Relaxed structures: BeCu2Cl4

One point defect at a time was put into BeCu2Cl4: Cl vacancy; Be-on-Cu antisite; Cu interstitial. The perfect cell has 35 atoms. Its lattice was held, and the atoms relaxed.

A neutral Cl vacancy in BeCu2Cl4 (I-42m), 35-atom cell, spin-polarized, relaxed in r2SCAN:
34
Lattice="0 0 -9.7127 8.0661 -2.6887 4.8564 -2.6887 -8.0661 4.8564" pbc="T T T"
Be 0.067 -0.082 -9.363
Cu 0.43 -1.802 -7.664
Cl 1.462 -3.611 -6.27
Cl 3.915 -1.45 -6.001
Be 2.676 -2.618 -4.959
Cl 3.766 -3.927 -3.798
Cl 1.406 -7.01 -3.651
Cl 1.477 -1.476 -3.733
Cu -0.678 -8.104 -3.066
Cu 5.255 -2.745 -2.474
Cu 2.654 -5.466 -2.428
Cu 0.03 -2.679 -2.372
Cl -1.194 -6.61 -1.191
Cl 6.597 -4.195 -1.246
Cl 4.236 -6.6 -1.135
Cl 1.231 -4.219 -1.089
Be -0.003 -5.431 0.012
Be 5.464 -5.399 -0.03
Cl 1.208 -6.636 1.142
Cl 6.641 -6.592 1.134
Cl 4.122 -9.535 1.209
Cl -1.128 -4.241 1.166
Cl 4.314 -4.234 1.193
Cu 2.638 -5.335 2.445
Cu -0.018 -8.069 2.478
Cu 5.356 -8.006 2.478
Cu 5.464 -2.764 2.634
Cl 1.438 -9.35 3.801
Cl 3.789 -6.891 3.776
Cl -1.466 -6.966 3.913
Cl 6.98 -3.957 3.947
Be 2.653 -8.152 4.921
Cl 3.912 -9.316 6.051
Cu 5.51 -8.157 7.328

A neutral Cl vacancy in BeCu2Cl4 (I-42m), 35-atom cell, spin-polarized, relaxed in PBEsol:
34
Lattice="0 0 -9.5981 7.978 -2.6593 4.799 -2.6593 -7.978 4.799" pbc="T T T"
Be 0.096 -0.1 -9.231
Cu 0.42 -1.814 -7.57
Cl 1.437 -3.587 -6.201
Cl 3.864 -1.425 -5.957
Be 2.647 -2.596 -4.9
Cl 3.743 -3.89 -3.745
Cl 1.455 -1.457 -3.679
Cl 1.377 -6.928 -3.606
Cu -0.652 -8.039 -2.993
Cu 2.62 -5.406 -2.411
Cu 5.212 -2.707 -2.442
Cu 0.022 -2.651 -2.342
Cl -1.202 -6.546 -1.168
Cl 6.535 -4.139 -1.235
Cl 4.174 -6.533 -1.129
Cl 1.221 -4.169 -1.09
Be -0.009 -5.369 0.014
Be 5.399 -5.335 -0.029
Cl 1.201 -6.571 1.135
Cl 6.564 -6.527 1.134
Cl 4.072 -9.427 1.186
Cl -1.11 -4.167 1.169
Cl 4.253 -4.172 1.187
Cu 5.29 -7.937 2.441
Cu 2.613 -5.277 2.407
Cu -0.023 -7.98 2.456
Cu 5.409 -2.722 2.593
Cl 1.417 -9.253 3.743
Cl 3.76 -6.802 3.722
Cl -1.445 -6.876 3.856
Cl 6.899 -3.91 3.885
Be 2.627 -8.058 4.859
Cl 3.885 -9.216 5.985
Cu 5.449 -8.054 7.243

A neutral Be-on-Cu antisite in BeCu2Cl4 (I-42m), 35-atom cell, relaxed in r2SCAN:
{"group": "I-4", "cell": {"a": 12.024, "c": 9.713}, "sites": [["Be", "2a", 0, 0, 0], ["Be", "2d", 0, 0.5, 0.75], ["Be", "8g", 0.1036, 0.6908, 0.5175], ["Cl", "8g", 0.0284, 0.3609, 0.6358], ["Cl", "8g", 0.0358, 0.8644, 0.8842], ["Cl", "8g", 0.0467, 0.8276, 0.417], ["Cl", "8g", 0.0649, 0.3557, 0.1112], ["Cl", "8g", 0.2332, 0.7506, 0.6292], ["Cu", "2c", 0, 0.5, 0.25], ["Cu", "8g", 0.0779, 0.1915, 0.2367], ["Cu", "8g", 0.133, 0.8622, 0.2157]]}

A neutral Be-on-Cu antisite in BeCu2Cl4 (I-42m), 35-atom cell, relaxed in PBEsol:
{"group": "I-4", "cell": {"a": 11.893, "c": 9.598}, "sites": [["Be", "2a", 0, 0, 0], ["Be", "2c", 0, 0.5, 0.25], ["Be", "8g", 0.1042, 0.1909, 0.7663], ["Cl", "8g", 0.0288, 0.8599, 0.8853], ["Cl", "8g", 0.0367, 0.3632, 0.1337], ["Cl", "8g", 0.0474, 0.3294, 0.6653], ["Cl", "8g", 0.063, 0.855, 0.3621], ["Cl", "8g", 0.235, 0.2522, 0.8783], ["Cu", "2b", 0, 0, 0.5], ["Cu", "8g", 0.0796, 0.692, 0.488], ["Cu", "8g", 0.1323, 0.3625, 0.4623]]}

A neutral Cu interstitial in BeCu2Cl4 (I-42m), 35-atom cell, spin-polarized, relaxed in r2SCAN:
36
Lattice="0 0 -9.7127 8.0661 -2.6887 4.8564 -2.6887 -8.0661 4.8564" pbc="T T T"
Be 0.026 -0.134 -9.6
Cu -0.649 -3.061 -7.251
Cl 1.555 -3.917 -5.875
Cl 3.949 -1.476 -5.944
Cu -0.865 -4.879 -5.707
Be 2.783 -2.706 -4.825
Cl 1.493 -6.928 -3.708
Cl 4.014 -3.909 -3.735
Cl 1.581 -1.487 -3.735
Cu -0.022 -8.308 -2.556
Cu 2.798 -5.44 -2.549
Cu 5.446 -2.662 -2.407
Cu 0.1 -2.636 -2.405
Cl -1.15 -6.679 -1.28
Cl 1.279 -4.223 -1.254
Cl 6.563 -4.072 -0.973
Cl 4.035 -6.497 -0.928
Be -0.049 -5.357 -0.214
Be 5.31 -5.266 0.075
Cl 4.187 -9.575 1.08
Cl 1.04 -6.436 1.141
Cl 6.519 -6.507 1.238
Cl 4.18 -4.05 1.223
Cl 0.979 -1.442 1.321
Cu 2.623 -5.294 2.348
Cu 0.153 -8.138 2.409
Cu 5.494 -2.499 2.376
Cu 5.328 -8.146 2.482
Cl 3.772 -6.886 3.602
Cl 6.925 -3.81 3.643
Cl 1.536 -9.337 3.82
Cl -1.274 -7.128 3.958
Be 2.731 -8.067 4.871
Cl 6.68 -6.682 5.282
Cl 4.052 -9.046 6.067
Cu 5.511 -7.367 7.179

A neutral Cu interstitial in BeCu2Cl4 (I-42m), 35-atom cell, spin-polarized, relaxed in PBEsol:
36
Lattice="0 0 -9.5981 7.978 -2.6593 4.799 -2.6593 -7.978 4.799" pbc="T T T"
Be 0.036 -0.117 -9.49
Cu -0.628 -2.983 -7.184
Cl 3.905 -1.469 -5.885
Cl 1.514 -3.902 -5.829
Cu -0.846 -4.771 -5.613
Be 2.74 -2.692 -4.773
Cl 1.453 -6.846 -3.667
Cl 3.963 -3.889 -3.688
Cl 1.545 -1.468 -3.697
Cu -0.023 -8.191 -2.502
Cu 2.749 -5.392 -2.506
Cu 0.1 -2.611 -2.369
Cu 5.372 -2.64 -2.393
Cl -1.155 -6.613 -1.24
Cl 1.276 -4.163 -1.223
Cl 6.511 -4.006 -0.976
Cl 3.981 -6.454 -0.927
Be -0.042 -5.299 -0.188
Be 5.278 -5.233 0.043
Cl 4.132 -9.458 1.072
Cl 1.051 -6.385 1.138
Cl 6.465 -6.449 1.239
Cl 4.139 -4.012 1.187
Cl 0.995 -1.421 1.302
Cu 2.628 -5.248 2.321
Cu 5.425 -2.495 2.342
Cu 0.129 -8.052 2.385
Cu 5.275 -8.062 2.451
Cl 3.756 -6.804 3.57
Cl 6.843 -3.778 3.602
Cl 1.507 -9.24 3.758
Cl -1.269 -7.005 3.877
Be 2.698 -7.985 4.817
Cl 6.601 -6.592 5.237
Cl 4.009 -8.957 6.013
Cu 5.444 -7.292 7.094
